Relaxed crystal structures

LaNi5 (P6/mmm), relaxed in LDA:
{"group": "P6/mmm", "cell": {"a": 4.866, "c": 3.865}, "sites": [["La", "1a", 0, 0, 0], ["Ni", "2c", "1/3", "2/3", 0], ["Ni", "3g", 0.5, 0, 0.5]]}
